Relaxed point defects in SbCaLi (F-43m)

Each is one defect in a periodic cell, named by the atoms that it adds and removes. Nearby atoms may have rearranged, and its site needn't be the most stable one. Unless it was free, the lattice is the bulk crystal's, which may come from another functional.

One Ca vacancy (Ca15Li16Sb16, charge -3, atomic moments summing to 0.3 μB), relaxed in r2SCAN:
47
Lattice="-6.6722 6.6722 -6.6722 6.6722 6.6722 -6.6722 -6.6722 -6.6722 -6.6722" pbc="T T T"
Li -8.336 1.665 -14.991
Li -5.007 5.033 -15.013
Sb -6.569 6.773 -13.452
Ca -3.152 6.782 -13.457
Sb -10.007 3.332 -13.437
Sb -3.337 3.334 -13.347
Ca -10.194 0.108 -13.241
Sb -6.784 0.111 -13.238
Ca -6.772 3.526 -13.245
Li -8.335 -1.643 -11.684
Li -5.03 1.664 -11.685
Li -1.642 5.01 -11.687
Li -1.663 11.68 -11.705
Li 2.338 2.344 -11.004
Li -9.01 4.329 -11.004
Ca 0.101 0.105 -10.198
Ca -6.773 6.567 -10.2
Sb -10.006 -0.09 -10.018
Sb -3.337 0.003 -10.012
Sb -6.579 3.334 -10.017
Ca -3.335 3.336 -10.013
Sb -0.094 3.337 -10.016
Sb -3.337 6.668 -10.008
Sb 0.003 10.009 -10.01
Ca -6.772 0.104 -9.824
Ca 0.1 6.567 -9.828
Li -9.01 2.345 -9.02
Li 2.337 4.329 -9.021
Li -5.007 -1.665 -8.317
Li -1.64 1.663 -8.34
Li -5.032 5.007 -8.341
Ca -6.774 3.149 -6.782
Ca 0.101 3.52 -6.782
Ca 3.152 6.562 -6.786
Sb -3.336 3.337 -6.681
Ca -6.572 -3.522 -6.572
Sb -6.562 -0.107 -6.57
Ca -3.15 -0.108 -6.568
Sb 3.336 3.338 -6.584
Li -5.008 1.644 -5.012
Li 1.664 1.664 -5.034
Sb -3.336 0.092 -3.343
Ca -3.336 3.337 -3.34
Sb 0.001 3.337 -3.339
Ca 3.337 3.336 -3.341
Li -1.664 1.643 -1.67
Sb -0.107 -0.107 -0.114

One interstitial Sb atom (Ca16Li16Sb17, charge -1), loosely relaxed in r2SCAN:
49
Lattice="-6.6722 6.6722 -6.6722 6.6722 6.6722 -6.6722 -6.6722 -6.6722 -6.6722" pbc="T T T"
Sb -3.326 6.708 -16.628
Li -1.766 8.354 -15.098
Li -5.003 4.949 -14.92
Sb -3.327 3.332 -13.365
Sb -0.011 6.672 -13.351
Ca -10.044 0.003 -13.341
Ca -2.44 0.002 -13.342
Ca -6.676 3.266 -13.261
Ca -0.03 3.661 -13.28
Ca -3.297 6.672 -13.348
Sb -3.325 10.008 -13.333
Sb 0.426 12.341 -12.354
Li -4.78 1.376 -11.973
Li 1.43 1.568 -11.746
Li -1.765 4.988 -11.601
Li 1.654 8.245 -11.623
Li -1.771 11.353 -11.39
Ca 3.165 10.165 -10.177
Ca -6.681 0.087 -10.088
Sb -3.323 6.632 -10.068
Sb -3.331 -0.025 -10.019
Sb -6.757 3.346 -10.012
Ca -3.541 3.332 -10.011
Sb -0.087 3.322 -10.017
Ca 3.126 3.336 -10.015
Ca -0.007 6.578 -9.936
Sb -0.014 9.861 -9.867
Ca -3.506 -3.498 -9.843
Ca -0.06 0.029 -9.686
Li -8.442 -4.688 -8.633
Li -5.013 -1.57 -8.401
Li -1.758 1.743 -8.356
Li -5.222 5.102 -8.28
Li -1.675 8.293 -8.295
Li 1.9 5.301 -8.045
Sb -6.246 -5.676 -7.663
Ca -6.698 3.013 -6.755
Ca -0.001 3.405 -6.767
Ca -3.301 0.001 -6.673
Sb -0.009 -0.002 -6.675
Sb -3.318 3.278 -6.719
Sb -0.082 6.671 -6.675
Sb -3.322 -3.277 -6.634
Li 1.67 1.723 -5.104
Li -1.676 5.044 -5.056
Li -1.758 -1.744 -4.992
Ca -0.054 -0.032 -3.662
Sb -0.012 3.478 -3.484
Sb -3.33 0.024 -3.334

One interstitial Sb atom (Ca16Li16Sb17, charge -3), loosely relaxed in r2SCAN:
49
Lattice="-6.6722 6.6722 -6.6722 6.6722 6.6722 -6.6722 -6.6722 -6.6722 -6.6722" pbc="T T T"
Sb -3.402 6.662 -16.696
Ca -6.782 6.426 -16.648
Li -5.053 5.021 -15.106
Li -1.749 8.235 -15.013
Sb -3.564 3.332 -13.625
Ca -6.708 3.323 -13.417
Sb -6.665 6.665 -13.385
Ca -10.178 0.072 -13.274
Sb -6.709 0.066 -13.283
Ca -3.259 6.442 -13.274
Sb -3.259 9.924 -13.302
Ca -3.15 0.167 -13.179
Li -5.056 1.631 -11.724
Li -4.962 8.239 -11.749
Li -1.713 11.529 -11.725
Li 1.371 1.848 -11.476
Li -1.424 4.824 -11.337
Sb -1.382 2.096 -11.24
Sb -6.751 3.278 -10.068
Ca -6.683 6.604 -10.074
Sb -0.047 9.943 -10.069
Sb -3.567 -0.288 -10.019
Ca -6.707 -0.068 -10.024
Ca -3.648 3.326 -9.99
Sb -3.336 6.613 -10.014
Ca -3.402 9.933 -10.018
Ca 0.162 6.76 -9.891
Sb 0.476 3.795 -9.551
Li -1.396 2.011 -8.507
Li -5.005 4.987 -8.36
Li -5.056 -1.761 -8.326
Li -1.746 8.267 -8.33
Li 1.994 5.261 -8.091
Ca -6.761 -3.307 -6.899
Ca -3.258 0.074 -6.907
Sb -6.652 6.478 -6.861
Sb -3.397 -3.352 -6.683
Sb -6.668 -0.041 -6.68
Ca -6.681 3.265 -6.741
Sb -3.336 3.335 -6.724
Ca 0.169 3.469 -6.582
Li -1.749 -1.662 -5.11
Li -4.957 1.595 -5.103
Li -1.749 5.018 -5.073
Sb -3.258 0.047 -3.416
Ca -3.399 3.326 -3.407
Sb -0.047 3.275 -3.396
Ca -3.275 -3.27 -3.274
Li -1.708 1.628 -1.805

Sb in place of one Li atom (Ca16Li15Sb17, charge +4), relaxed in r2SCAN:
48
Lattice="-6.6722 6.6722 -6.6722 6.6722 6.6722 -6.6722 -6.6722 -6.6722 -6.6722" pbc="T T T"
Sb -6.682 3.338 -16.677
Li -8.315 1.694 -15.034
Li -4.976 4.996 -15.01
Ca -0.199 3.521 -13.533
Sb -9.97 3.342 -13.353
Sb -3.343 3.352 -13.366
Sb -3.326 10.015 -13.351
Ca -3.427 0.019 -13.327
Ca -6.578 3.314 -13.328
Ca -3.354 6.683 -13.271
Li -8.313 -1.686 -11.653
Li -5.004 1.665 -11.682
Li -8.313 5.021 -11.704
Li -1.691 5.023 -11.652
Li -5.003 8.336 -11.681
Ca -6.653 6.685 -10.088
Sb -6.682 -3.33 -10.011
Sb -9.97 -0.005 -10.005
Ca -6.579 0.021 -10.032
Sb -3.344 -0.019 -9.995
Ca -3.428 3.314 -10.035
Sb -0.031 3.337 -10.009
Sb -6.662 3.352 -9.996
Sb -3.327 6.662 -10.01
Ca 0.021 6.751 -10.024
Ca -0.199 -0.188 -9.827
Ca -9.807 3.52 -9.827
Li 4.978 8.314 -8.362
Li -4.975 -1.662 -8.349
Li -8.314 1.644 -8.323
Li -1.692 1.694 -8.327
Li -5.031 4.997 -8.349
Li 1.644 5.009 -8.338
Ca -3.136 6.486 -6.86
Sb -6.686 -0.005 -6.689
Sb -0.014 -0.011 -6.679
Ca -3.353 0.077 -6.661
Ca -6.653 3.259 -6.661
Sb -3.324 3.334 -6.686
Sb 0.011 6.649 -6.695
Sb 6.631 6.665 -6.682
Ca 0.02 3.321 -6.597
Sb -5.004 -5.005 -5.006
Li -5.006 1.665 -5.01
Li 4.979 4.984 -5.033
Ca -3.354 3.257 -3.355
Ca 3.318 3.321 -3.418
Sb -3.323 -0.004 -3.332

Sb in place of one Li atom (Ca16Li15Sb17, charge -2), loosely relaxed in r2SCAN:
48
Lattice="-6.6722 6.6722 -6.6722 6.6722 6.6722 -6.6722 -6.6722 -6.6722 -6.6722" pbc="T T T"
Li -8.072 5.148 -18.384
Sb -6.55 3.348 -16.64
Ca -6.593 6.523 -16.26
Li -4.815 4.915 -14.916
Li -8.421 1.516 -14.806
Ca -3.275 0.025 -13.327
Sb -6.573 0.073 -13.275
Ca -6.649 3.392 -13.306
Sb -3.272 3.39 -13.319
Sb -6.567 6.728 -13.273
Ca -3.197 6.763 -13.332
Sb -3.304 10.002 -13.299
Ca -10.658 0.19 -13.172
Sb -0.072 1.292 -12.061
Li -8.433 -1.453 -11.84
Li -4.955 1.656 -11.688
Li -1.624 5.13 -11.555
Li -4.897 8.405 -11.645
Li -8.555 4.724 -11.335
Ca 2.537 2.703 -10.644
Ca -6.62 6.671 -10.245
Sb -6.575 3.272 -10.074
Ca -3.262 3.273 -10.071
Ca -3.134 10.038 -10.051
Sb -6.549 -3.294 -9.992
Ca -6.654 0.039 -9.956
Sb -3.273 0.025 -9.96
Sb -3.302 6.717 -9.97
Sb -9.89 -0.143 -9.892
Ca 0.107 6.781 -9.851
Sb -0.175 3.642 -9.707
Li -8.556 2.014 -8.622
Li -4.848 4.862 -8.482
Li 1.979 4.884 -8.46
Li -4.815 -1.566 -8.431
Li -8.052 -5.031 -8.179
Li -1.618 1.788 -8.222
Sb -6.937 5.95 -7.392
Sb -3.214 -3.215 -6.814
Ca -6.59 -2.902 -6.814
Ca -6.615 3.099 -6.673
Ca -3.195 0.016 -6.585
Sb -6.567 0.08 -6.62
Sb -3.298 3.372 -6.631
Ca 0.104 3.497 -6.564
Li -4.893 1.7 -4.94
Sb -3.303 0.045 -3.345
Ca -3.128 3.292 -3.305

Sb in place of one Li atom (Ca16Li15Sb17, charge -4), loosely relaxed in r2SCAN:
48
Lattice="-6.6722 6.6722 -6.6722 6.6722 6.6722 -6.6722 -6.6722 -6.6722 -6.6722" pbc="T T T"
Ca -9.801 3.454 -16.682
Sb -6.55 3.361 -16.596
Sb -3.254 6.518 -16.555
Ca -6.673 6.534 -16.297
Li -8.403 1.59 -14.813
Li -4.83 4.992 -14.848
Sb -6.448 6.88 -13.368
Ca -3.05 6.869 -13.377
Ca -10.635 0.067 -13.281
Sb -3.291 3.432 -13.27
Sb -6.658 0.169 -13.177
Ca -6.75 3.531 -13.213
Sb -3.251 10.035 -13.18
Sb -0.185 1.095 -12.254
Li -8.404 -1.467 -11.757
Li -1.331 11.752 -11.795
Li -4.971 1.673 -11.674
Li -4.864 8.437 -11.606
Li -1.581 5.184 -11.494
Ca 2.223 2.424 -10.927
Li -8.877 4.437 -10.92
Ca -6.627 6.575 -10.396
Ca -3.225 3.268 -10.076
Sb -6.552 -3.248 -9.986
Sb -6.506 3.299 -10.047
Sb -3.283 6.74 -9.96
Ca -9.803 -3.336 -9.894
Sb -3.288 0.075 -9.915
Ca -6.751 0.134 -9.817
Sb -0.183 3.648 -9.698
Ca 0.212 6.768 -9.705
Li -8.878 2.426 -8.908
Li 2.377 4.557 -8.787
Li -4.801 4.825 -8.524
Li -4.832 -1.503 -8.353
Li -1.579 1.849 -8.165
Sb -6.948 5.793 -7.554
Sb -3.253 -3.208 -6.832
Ca -6.683 -2.949 -6.816
Ca -6.624 2.951 -6.772
Ca 3.353 6.665 -6.681
Sb -3.282 3.386 -6.608
Ca 0.21 3.641 -6.578
Sb -6.45 -0.021 -6.467
Ca -3.048 -0.032 -6.48
Li -4.863 1.738 -4.911
Sb -3.251 0.165 -3.312
Li -1.33 1.549 -1.595

Sb in place of one Li atom (Ca16Li15Sb17, charge -1, atomic moments summing to 0.5 μB), loosely relaxed in r2SCAN:
48
Lattice="-6.6722 6.6722 -6.6722 6.6722 6.6722 -6.6722 -6.6722 -6.6722 -6.6722" pbc="T T T"
Li -8.068 5.161 -18.381
Sb -6.555 3.343 -16.623
Sb -3.248 6.542 -16.574
Ca -6.565 6.524 -16.245
Li -4.804 4.891 -14.902
Li -8.409 1.559 -14.842
Ca -3.365 0.005 -13.345
Sb -6.623 0.078 -13.27
Ca -6.659 3.378 -13.294
Sb -3.232 3.369 -13.302
Sb -6.568 6.719 -13.27
Ca -3.207 6.762 -13.327
Sb -3.307 10.01 -13.32
Ca -10.548 0.146 -13.207
Sb -0.057 1.244 -12.102
Li -8.414 -1.492 -11.791
Li -4.947 1.677 -11.669
Li -4.896 8.42 -11.65
Li -1.621 5.115 -11.566
Li -8.53 4.751 -11.356
Ca 2.62 2.78 -10.565
Ca -6.62 6.7 -10.258
Sb -6.589 3.274 -10.072
Ca -3.14 10.044 -10.061
Sb -6.554 -3.277 -10.003
Sb -3.233 0.045 -9.979
Ca -6.661 0.051 -9.97
Ca -3.265 3.303 -10.043
Sb -3.311 6.719 -9.965
Ca 0.087 6.772 -9.853
Sb -0.168 3.618 -9.73
Li -8.53 1.99 -8.595
Li -4.805 -1.553 -8.455
Li -4.885 4.849 -8.498
Li 1.932 4.889 -8.457
Li -8.06 -5.031 -8.179
Li -1.618 1.781 -8.233
Sb -6.953 5.944 -7.402
Sb -3.247 -3.227 -6.804
Ca -6.562 -2.896 -6.818
Ca -3.206 0.021 -6.585
Sb -6.569 0.079 -6.627
Ca -6.619 3.088 -6.646
Sb -3.311 3.382 -6.627
Ca 0.086 3.494 -6.574
Li -4.895 1.697 -4.926
Sb -3.306 0.027 -3.336
Ca -3.136 3.284 -3.302

Sb in place of one Li atom (Ca16Li15Sb17, charge -3, atomic moments summing to 0.3 μB), loosely relaxed in r2SCAN:
48
Lattice="-6.6722 6.6722 -6.6722 6.6722 6.6722 -6.6722 -6.6722 -6.6722 -6.6722" pbc="T T T"
Ca -9.803 3.437 -16.679
Sb -6.551 3.358 -16.599
Sb -3.239 6.525 -16.556
Ca -6.689 6.531 -16.291
Li -4.832 4.994 -14.873
Li -8.402 1.587 -14.81
Ca -3.083 6.858 -13.372
Ca -10.648 0.052 -13.295
Sb -3.292 3.438 -13.285
Sb -6.468 6.847 -13.345
Sb -6.652 0.172 -13.175
Ca -6.714 3.518 -13.223
Sb -3.25 10.041 -13.167
Sb -0.209 1.108 -12.239
Li -8.402 -1.463 -11.76
Li -1.351 11.769 -11.781
Li -4.962 1.67 -11.677
Li -4.873 8.443 -11.613
Li -1.583 5.197 -11.494
Ca 2.235 2.408 -10.939
Li -8.878 4.443 -10.913
Ca -6.619 6.61 -10.368
Sb -6.497 3.294 -10.053
Ca -3.204 3.252 -10.094
Sb -6.551 -3.253 -9.989
Sb -3.282 6.742 -9.957
Ca -9.803 -3.333 -9.91
Sb -3.291 0.061 -9.909
Ca -6.714 0.124 -9.829
Sb -0.167 3.649 -9.698
Ca 0.218 6.759 -9.692
Li -8.878 2.433 -8.904
Li 2.415 4.534 -8.813
Li -4.794 4.813 -8.534
Li -4.832 -1.527 -8.353
Li -1.583 1.852 -8.15
Sb -6.953 5.796 -7.551
Sb -3.238 -3.21 -6.822
Ca -6.691 -2.944 -6.816
Ca -6.619 2.979 -6.736
Ca 3.345 6.659 -6.688
Sb -3.282 3.39 -6.605
Ca 0.218 3.655 -6.587
Sb -6.468 0.001 -6.5
Ca -3.083 -0.025 -6.489
Li -4.873 1.733 -4.904
Sb -3.25 0.179 -3.306
Li -1.351 1.565 -1.579

Sb in place of one Ca atom (Ca15Li16Sb17, charge +1), loosely relaxed in r2SCAN:
48
Lattice="-6.6722 6.6722 -6.6722 6.6722 6.6722 -6.6722 -6.6722 -6.6722 -6.6722" pbc="T T T"
Sb -6.689 3.352 -16.695
Sb -3.367 6.653 -16.645
Li -8.268 1.721 -14.974
Li -5.024 4.979 -14.993
Sb -10.036 3.298 -13.393
Sb -6.587 6.755 -13.427
Sb -6.659 0.022 -13.344
Ca -3.295 0.087 -13.331
Sb -3.319 3.356 -13.335
Ca -3.288 6.665 -13.335
Sb -3.368 9.975 -13.328
Ca -6.788 3.529 -13.189
Li -11.636 1.69 -11.783
Li -8.318 -1.629 -11.673
Li -5.029 1.7 -11.745
Li -1.646 5.028 -11.699
Li -1.643 11.676 -11.711
Li -8.989 4.313 -10.982
Ca -6.787 6.518 -10.2
Sb -6.688 -3.316 -10.025
Ca -6.573 0.02 -9.998
Sb -3.31 -0.025 -10.018
Ca -0.034 -0.034 -10.04
Sb -6.594 3.307 -9.979
Ca -3.419 3.312 -9.986
Sb -0.06 3.314 -9.982
Sb -3.317 6.662 -10.028
Sb 3.309 6.721 -9.972
Ca -0.014 6.771 -10.026
Ca 3.326 9.937 -9.997
Ca -3.345 -3.346 -9.939
Sb 2.715 2.845 -9.527
Li -8.318 1.781 -8.449
Li -5.028 5.074 -8.37
Li 1.717 5.106 -8.366
Li -4.956 -1.613 -8.302
Li -1.701 1.641 -8.311
Ca -6.689 -3.314 -6.772
Ca -3.295 6.659 -6.761
Sb -6.645 0.01 -6.681
Ca -6.576 3.329 -6.692
Sb -6.658 6.673 -6.694
Sb -3.31 3.349 -6.648
Ca -0.034 3.372 -6.637
Ca -3.138 -0.146 -6.525
Li -4.957 1.632 -5.058
Li 1.648 1.651 -4.979
Li -1.595 1.631 -1.718

Sb in place of one Ca atom (Ca15Li16Sb17, charge -1), loosely relaxed in r2SCAN:
48
Lattice="-6.6722 6.6722 -6.6722 6.6722 6.6722 -6.6722 -6.6722 -6.6722 -6.6722" pbc="T T T"
Sb -3.337 6.558 -16.672
Ca -6.645 6.582 -16.643
Li -4.94 4.998 -14.907
Sb -9.912 3.205 -13.553
Ca -3.101 6.827 -13.505
Ca -0.172 9.765 -13.514
Sb -13.293 -0.028 -13.299
Ca -3.289 -0.001 -13.271
Ca -6.605 3.299 -13.321
Sb -3.297 3.308 -13.312
Sb -6.645 6.619 -13.294
Sb -3.332 9.991 -13.24
Li -1.75 4.99 -11.658
Li -4.939 8.235 -11.681
Li -1.569 11.618 -11.686
Li -8.24 -1.662 -11.614
Li -5.012 1.565 -11.614
Li -11.406 1.661 -11.45
Li -8.369 4.747 -11.395
Ca -3.31 9.983 -10.066
Sb -6.646 -3.353 -9.977
Ca -9.982 -3.288 -9.984
Sb -3.305 -0.021 -9.968
Sb -6.565 3.346 -10.017
Ca -3.396 3.293 -9.964
Sb -3.296 6.634 -9.985
Ca 0.09 6.588 -9.973
Ca -6.593 6.653 -9.967
Sb 0.03 9.975 -9.992
Sb -0.196 3.251 -9.92
Sb 3.429 6.866 -9.885
Ca -6.842 0.17 -9.769
Li -9.313 2.63 -9.322
Li -4.993 -1.681 -8.421
Li 1.967 4.747 -8.367
Li -1.566 8.25 -8.403
Li -8.238 -4.95 -8.249
Li -1.694 1.562 -8.236
Li -5.012 4.939 -8.23
Sb -3.3 3.291 -6.652
Ca -3.276 6.592 -6.677
Ca -6.589 -3.363 -6.591
Sb -6.589 -0.08 -6.597
Ca -3.309 -0.105 -6.576
Ca 0.031 3.307 -6.589
Sb 0.05 6.629 -6.639
Li -4.993 1.742 -4.997
Sb -4.298 -2.403 -4.303

Sb in place of one Ca atom (Ca15Li16Sb17, charge -3), loosely relaxed in r2SCAN:
48
Lattice="-6.6722 6.6722 -6.6722 6.6722 6.6722 -6.6722 -6.6722 -6.6722 -6.6722" pbc="T T T"
Ca -3.332 3.56 -16.661
Sb -3.343 6.701 -16.634
Li -5.01 5.159 -14.927
Li -1.635 1.795 -14.825
Ca -6.384 3 -13.636
Sb -9.926 3.098 -13.598
Ca -3.1 6.82 -13.401
Sb -0.119 13.207 -13.429
Sb -3.276 3.373 -13.281
Sb -6.675 6.609 -13.332
Sb -6.731 -0.096 -13.235
Ca -10.191 0 -13.23
Sb 0.116 6.532 -13.219
Sb -3.337 9.924 -13.22
Li -7.996 4.447 -12.047
Li -1.684 4.935 -11.659
Li -1.625 11.567 -11.683
Li -8.295 -1.629 -11.643
Li -4.976 1.57 -11.561
Li 1.642 8.401 -11.575
Li -5.116 8.07 -11.508
Li 2.284 2.355 -10.964
Ca 0.046 0.051 -10.188
Sb -6.457 3.289 -10.081
Sb -0.016 10.037 -10.062
Sb -6.698 -3.377 -9.958
Sb -3.346 -0.077 -9.964
Sb -3.284 6.582 -10.021
Ca -3.344 9.916 -10.049
Sb -0.205 3.196 -9.913
Ca -3.329 3.293 -9.923
Ca 0.115 6.389 -9.91
Ca -6.822 0.127 -9.758
Sb 3.003 7.318 -9.406
Li -9.015 2.78 -9.237
Li 2.024 4.298 -8.657
Li -5.077 5.09 -8.464
Li -5.011 -1.755 -8.377
Li -1.673 8.123 -8.424
Li -1.686 1.554 -8.29
Ca -6.723 3.112 -6.847
Ca -3.295 -0.098 -6.652
Sb -3.356 3.31 -6.627
Ca 0.028 3.298 -6.614
Ca -6.459 -3.508 -6.484
Ca 3.218 6.485 -6.522
Sb -3.468 -1.789 -4.206
Ca -0.638 -0.215 -3.388

Li in place of one Sb atom (Ca16Li17Sb15, charge +1, atomic moments summing to 0.3 μB), relaxed in r2SCAN:
48
Lattice="-6.6722 6.6722 -6.6722 6.6722 6.6722 -6.6722 -6.6722 -6.6722 -6.6722" pbc="T T T"
Ca -6.63 6.682 -16.578
Li -4.978 4.981 -14.995
Sb -9.999 3.341 -13.355
Sb -6.671 6.665 -13.356
Ca -9.92 0.019 -13.315
Li 0.004 0.08 -13.295
Ca -6.673 3.327 -13.347
Sb -3.319 3.316 -13.344
Ca -3.338 6.67 -13.35
Sb -3.335 10.007 -13.349
Li -5.004 1.688 -11.657
Li -1.69 5.012 -11.667
Li -4.993 8.341 -11.692
Li -11.569 1.719 -11.618
Sb -9.991 -0.009 -9.995
Ca -6.675 -0.002 -10.017
Sb -3.308 0.001 -10.04
Sb -6.67 3.343 -10.002
Ca -3.307 3.313 -10.032
Sb -0.003 3.315 -10.028
Ca -9.963 3.362 -9.983
Sb -3.358 6.672 -9.99
Ca -0.001 6.665 -10.017
Sb -0.001 10.039 -10.045
Ca 3.298 10.028 -10.041
Li -4.979 -1.651 -8.363
Li -8.358 1.64 -8.357
Li -4.946 4.954 -8.386
Li 1.65 4.964 -8.382
Li -1.666 8.361 -8.372
Li 4.903 8.366 -8.398
Li -1.688 1.674 -8.335
Ca -6.646 -3.237 -6.662
Sb -6.671 -0.012 -6.681
Ca -3.339 -0.001 -6.671
Ca -6.684 3.22 -6.693
Sb -3.35 3.349 -6.675
Ca -0.004 3.328 -6.68
Sb -0.008 6.662 -6.683
Ca 3.206 6.66 -6.704
Li -1.689 -1.688 -5.036
Li -4.993 1.652 -5.003
Li 4.916 4.949 -4.977
Li -1.664 4.969 -4.979
Sb -3.348 -0.006 -3.351
Ca -0.027 -0.021 -3.45
Sb 0.001 3.297 -3.303
Ca 3.3 3.303 -3.316

Li in place of one Sb atom (Ca16Li17Sb15, charge -1, atomic moments summing to 0.3 μB), loosely relaxed in r2SCAN:
48
Lattice="-6.6722 6.6722 -6.6722 6.6722 6.6722 -6.6722 -6.6722 -6.6722 -6.6722" pbc="T T T"
Ca -3.38 3.372 -16.709
Li -5.034 5.038 -15.017
Ca -6.666 3.32 -13.365
Sb -3.358 3.357 -13.367
Ca -10.085 0.004 -13.329
Ca -3.254 0.004 -13.332
Sb -9.988 3.353 -13.33
Ca -3.343 6.664 -13.344
Sb -3.352 9.984 -13.33
Li -4.996 1.657 -11.696
Li -8.32 5.009 -11.705
Li -1.649 5.002 -11.703
Li -1.756 11.566 -11.595
Ca -0.005 0.003 -10.095
Sb -9.996 0.013 -9.996
Ca -6.673 -0.011 -10.035
Sb -3.347 -0.021 -9.997
Sb -6.654 3.319 -10.025
Ca -3.283 3.29 -10.049
Sb 0.018 3.352 -9.994
Sb -3.332 6.654 -10.019
Ca 0.002 6.665 -10.011
Sb -0.017 9.988 -10.002
Ca -3.397 -3.389 -9.948
Ca 3.395 3.398 -9.944
Li -4.931 4.933 -8.415
Li -5.03 -1.657 -8.316
Li -8.32 1.64 -8.327
Li -1.647 1.633 -8.341
Li 1.676 5.04 -8.311
Li -1.676 8.306 -8.323
Ca -6.679 -3.414 -6.682
Sb -6.678 -0.009 -6.683
Ca -3.34 0.001 -6.667
Sb -0.005 -0.004 -6.693
Sb -3.322 3.316 -6.689
Ca -0.006 3.341 -6.689
Ca -6.675 3.379 -6.684
Li -6.67 6.663 -6.677
Sb -0.006 6.67 -6.675
Li -5.026 1.663 -5.026
Li 1.647 1.659 -5.026
Li -1.68 5.011 -5.03
Li -4.908 -4.896 -4.91
Sb -3.352 0.015 -3.357
Sb -0.021 3.352 -3.361
Ca -0.007 -0.002 -3.333
Li -1.727 1.714 -1.741

Ca in place of one Sb atom (Ca17Li16Sb15, charge +1, atomic moments summing to 0.6 μB), loosely relaxed in r2SCAN:
48
Lattice="-6.6722 6.6722 -6.6722 6.6722 6.6722 -6.6722 -6.6722 -6.6722 -6.6722" pbc="T T T"
Ca -3.43 3.404 -16.743
Sb -3.336 6.671 -16.677
Li -5 5.002 -14.99
Ca -6.67 3.321 -13.356
Sb -3.344 3.338 -13.353
Ca -3.334 6.673 -13.351
Ca -9.796 0.036 -13.307
Sb -6.627 0.003 -13.342
Ca -3.403 0.012 -13.334
Ca -0.014 3.445 -13.34
Sb -0.017 6.647 -13.342
Ca -0.043 9.8 -13.33
Sb -3.347 9.994 -13.34
Li -5.014 1.687 -11.657
Li -8.369 4.961 -11.721
Li -1.694 5.031 -11.649
Li 1.799 1.807 -11.538
Li -1.793 11.528 -11.549
Ca -3.26 3.259 -10.086
Ca -6.669 -0.011 -10.023
Sb -3.343 -0.009 -10.006
Sb -6.675 3.347 -9.999
Sb -0.002 3.349 -9.995
Sb -3.368 6.666 -9.99
Ca 0.007 6.659 -9.997
Sb -0.013 10.004 -10.006
Ca -3.429 -3.397 -9.941
Ca -0.012 0.004 -9.903
Ca 3.394 3.408 -9.937
Li -4.866 4.848 -8.497
Li -8.368 1.625 -8.383
Li -1.651 8.375 -8.389
Li -5 -1.645 -8.343
Li -1.693 1.694 -8.315
Li 1.671 5.001 -8.344
Sb -3.336 -3.332 -6.675
Ca -3.335 -0.005 -6.673
Sb -0.017 0.002 -6.699
Ca 0.007 3.347 -6.686
Sb -3.368 3.354 -6.679
Ca -6.579 6.637 -6.712
Li -4.989 1.63 -4.989
Li 1.684 1.684 -5.042
Li -1.65 4.955 -4.969
Ca -0.044 0.015 -3.547
Sb -3.347 0.005 -3.351
Sb -0.013 3.339 -3.341
Li -1.794 1.798 -1.819

Ca in place of one Sb atom (Ca17Li16Sb15, charge -1), relaxed in r2SCAN:
48
Lattice="-6.6722 6.6722 -6.6722 6.6722 6.6722 -6.6722 -6.6722 -6.6722 -6.6722" pbc="T T T"
Sb -3.337 6.668 -16.677
Ca -6.677 6.664 -16.571
Li -5.003 4.984 -14.972
Sb -6.677 6.665 -13.352
Ca -6.671 3.304 -13.35
Sb -3.336 3.343 -13.347
Ca -3.335 6.67 -13.349
Ca -0.006 9.888 -13.344
Sb -3.337 9.994 -13.347
Li -5.012 1.677 -11.668
Li -8.345 4.977 -11.726
Li -1.676 5.041 -11.658
Li 1.668 8.293 -11.663
Li 1.792 1.83 -11.514
Li -1.79 11.508 -11.516
Ca -3.251 3.255 -10.087
Ca 3.243 10.083 -10.09
Ca -6.67 -0.005 -10.041
Sb -3.336 -0.002 -10.002
Sb -6.664 3.317 -10.028
Sb 0.004 3.353 -9.993
Sb -3.341 6.67 -10.019
Ca 0 6.668 -9.99
Sb -0.008 9.983 -9.991
Ca -9.922 3.415 -9.93
Li -4.883 4.842 -8.506
Li -5.002 -1.629 -8.362
Li -8.342 1.621 -8.366
Li 1.656 4.994 -8.351
Li -1.656 8.349 -8.359
Li -1.673 1.684 -8.304
Sb -3.34 -3.332 -6.677
Ca -6.679 -3.222 -6.679
Sb -6.678 -0.009 -6.682
Ca -3.337 -0.004 -6.677
Sb -3.341 3.325 -6.675
Ca 0.001 3.354 -6.677
Ca -3.211 6.668 -6.675
Sb 0.004 6.665 -6.68
Ca 3.237 6.669 -6.674
Li 1.671 1.683 -5.052
Li -1.655 4.985 -4.995
Ca -0.006 0 -3.464
Sb -3.338 -0.001 -3.351
Sb -0.009 3.354 -3.36
Ca 3.245 3.256 -3.263
Li -1.792 1.829 -1.839
Ca -0.002 0.002 -0.002
